Relaxed structures: Fd-3m TiW(111) [bcc (111)] on Fm-3m Co(111)

1 cell of TiW(111) on 3 of Co(111), with [1-10] along [1-21]; the film is strained by −4.3% and −4.3% in the plane and +4.8% along its normal. The learned potential PET-MAD placed the film on the substrate, for up to three pairs of terminations. DFT then relaxed up to 6 Å on each side of the interface, with the rest of the substrate held and the rest of the film rigid, and the same atoms of each slab alone.

The interface (18 Co, 8 Ti and 8 W atoms), relaxed in r2SCAN+rVV10:
34
Lattice="0 4.2894 0 -3.7147 -2.1447 0 0 0 40.32" pbc="T T F"
Co -2.477 -1.43 7.172
Co -1.238 0.715 7.172
Co 0 2.86 7.172
Co -1.238 -0.715 9.194
Co -2.477 1.43 9.194
Co 0 1.43 9.194
Co -2.477 0 11.216
Co 0 0 11.216
Co -1.238 2.145 11.216
Co -3.707 0.715 13.226
Co -1.241 0.713 13.226
Co -2.473 2.851 13.225
Co -3.709 -0.719 15.188
Co -1.232 3.57 15.221
Co -2.471 1.427 15.318
Co -2.471 -0.099 17.237
Co -0.084 0.047 17.237
Co -1.149 2.193 17.241
Ti -2.474 1.432 19.034
W -1.239 3.567 19.845
W -0.003 1.421 20.736
Ti -2.477 1.426 21.805
Ti -1.238 -0.715 22.701
W -0.001 1.428 23.691
W -2.475 1.431 24.658
Ti -1.236 -0.714 25.623
Ti -3.713 -0.714 26.583
W -2.476 1.431 27.548
W -1.238 3.574 28.484
Ti -3.713 -0.716 29.439
Ti -2.473 1.43 30.412
W -1.235 3.57 31.435
W -3.71 -0.723 32.19
Ti -2.472 1.426 33.242

The strained slab of Fd-3m TiW(111) [bcc (111)] alone (8 Ti and 8 W atoms), relaxed in r2SCAN+rVV10:
16
Lattice="0 4.2894 0 -3.7147 -2.1447 0 0 0 28" pbc="T T F"
Ti -2.461 1.452 6.834
W -1.234 -0.71 7.9
W -0.004 1.418 8.649
Ti -2.48 1.42 9.657
Ti -1.232 -0.708 10.657
W -0.002 1.423 11.605
W -2.477 1.425 12.556
Ti -1.238 3.57 13.522
Ti 0 1.425 14.481
W -2.478 1.425 15.446
W -1.24 3.568 16.382
Ti 0 1.423 17.337
Ti -2.475 1.424 18.311
W -1.237 3.564 19.334
W -3.712 -0.729 20.088
Ti -2.473 1.42 21.141

The interface (18 Co, 8 Ti and 8 W atoms), relaxed in r2SCAN+rVV10:
34
Lattice="0 4.2894 0 -3.7147 -2.1447 0 0 0 40.32" pbc="T T F"
Co -2.477 -1.43 7.285
Co -1.238 0.715 7.285
Co 0 2.86 7.285
Co -1.238 -0.715 9.307
Co -2.477 1.43 9.307
Co 0 1.43 9.307
Co -2.477 0 11.329
Co 0 0 11.329
Co -1.238 2.145 11.329
Co -2.48 -1.432 13.341
Co -3.71 0.708 13.34
Co -1.232 0.717 13.341
Co -2.469 1.426 15.347
Co -1.233 3.571 15.3
Co -3.709 -0.715 15.432
Co -3.714 2.049 17.346
Co -2.388 0.044 17.365
Co -1.315 2.199 17.364
Ti -0.002 1.406 19.154
Ti -2.482 1.412 19.882
W -1.237 3.564 20.897
W -3.713 -0.723 21.892
Ti -2.479 1.418 22.813
Ti -1.243 3.565 23.792
W -0.002 1.427 24.772
W -2.478 1.426 25.721
Ti -1.238 3.571 26.687
Ti -0.001 1.427 27.646
W -2.479 1.425 28.599
W -1.241 3.568 29.543
Ti -0.001 1.424 30.481
Ti -2.476 1.421 31.576
W -1.238 3.563 32.33
W -0.002 1.418 33.105

The strained slab of Fd-3m TiW(111) [bcc (111)] alone (8 Ti and 8 W atoms), relaxed in r2SCAN+rVV10:
16
Lattice="0 4.2894 0 -3.7147 -2.1447 0 0 0 28" pbc="T T F"
Ti -3.7 -0.687 7.008
Ti -2.5 1.386 7.936
W -1.261 3.531 8.772
W -0.019 1.395 9.743
Ti -2.502 1.382 10.703
Ti -1.254 3.544 11.657
W -0.004 1.42 12.631
W -2.481 1.419 13.58
Ti -1.241 3.564 14.545
Ti -0.003 1.42 15.504
W -2.482 1.418 16.458
W -1.244 3.561 17.401
Ti -0.004 1.416 18.34
Ti -2.479 1.414 19.434
W -1.241 3.555 20.189
W -0.004 1.411 20.964

The interface (18 Co, 8 Ti and 8 W atoms), relaxed in r2SCAN+rVV10:
34
Lattice="0 4.2894 0 -3.7147 -2.1447 0 0 0 40.32" pbc="T T F"
Co -2.477 -1.43 7.176
Co -1.238 0.715 7.176
Co 0 2.86 7.176
Co -1.238 -0.715 9.198
Co -2.477 1.43 9.198
Co 0 1.43 9.198
Co -2.477 0 11.22
Co 0 0 11.22
Co -1.238 2.145 11.22
Co -1.237 0.708 13.233
Co -2.471 2.859 13.233
Co -0.002 2.858 13.233
Co -3.713 -0.719 15.231
Co -2.473 1.426 15.223
Co -1.236 3.569 15.307
Co -3.658 -2.111 17.243
Co -2.534 0.018 17.243
Co -1.231 2.077 17.256
W -1.232 -0.7 19.217
W -3.713 -0.709 19.878
Ti -2.482 1.427 20.752
Ti -1.239 -0.713 21.899
W -0.004 1.43 22.81
W -2.483 1.423 23.743
Ti -1.244 3.569 24.743
Ti -0.006 1.425 25.702
W -2.483 1.425 26.667
W -1.245 3.569 27.616
Ti -0.006 1.423 28.557
Ti -2.485 1.422 29.526
W -1.248 3.566 30.486
W -0.008 1.419 31.478
Ti -2.485 1.416 32.29
Ti -1.253 3.564 33.208

The strained slab of Fd-3m TiW(111) [bcc (111)] alone (8 Ti and 8 W atoms), relaxed in r2SCAN+rVV10:
16
Lattice="0 4.2894 0 -3.7147 -2.1447 0 0 0 28" pbc="T T F"
W -1.236 -0.707 7.012
W -0.005 1.426 7.792
Ti -2.494 1.405 8.538
Ti -1.249 3.56 9.649
W -0.007 1.424 10.587
W -2.488 1.415 11.503
Ti -1.244 3.57 12.498
Ti -0.006 1.426 13.457
W -2.483 1.426 14.422
W -1.245 -0.719 15.371
Ti -0.005 1.425 16.312
Ti -2.485 1.424 17.281
W -1.248 3.568 18.241
W -0.008 1.421 19.233
Ti -2.485 1.418 20.045
Ti -1.253 3.566 20.963
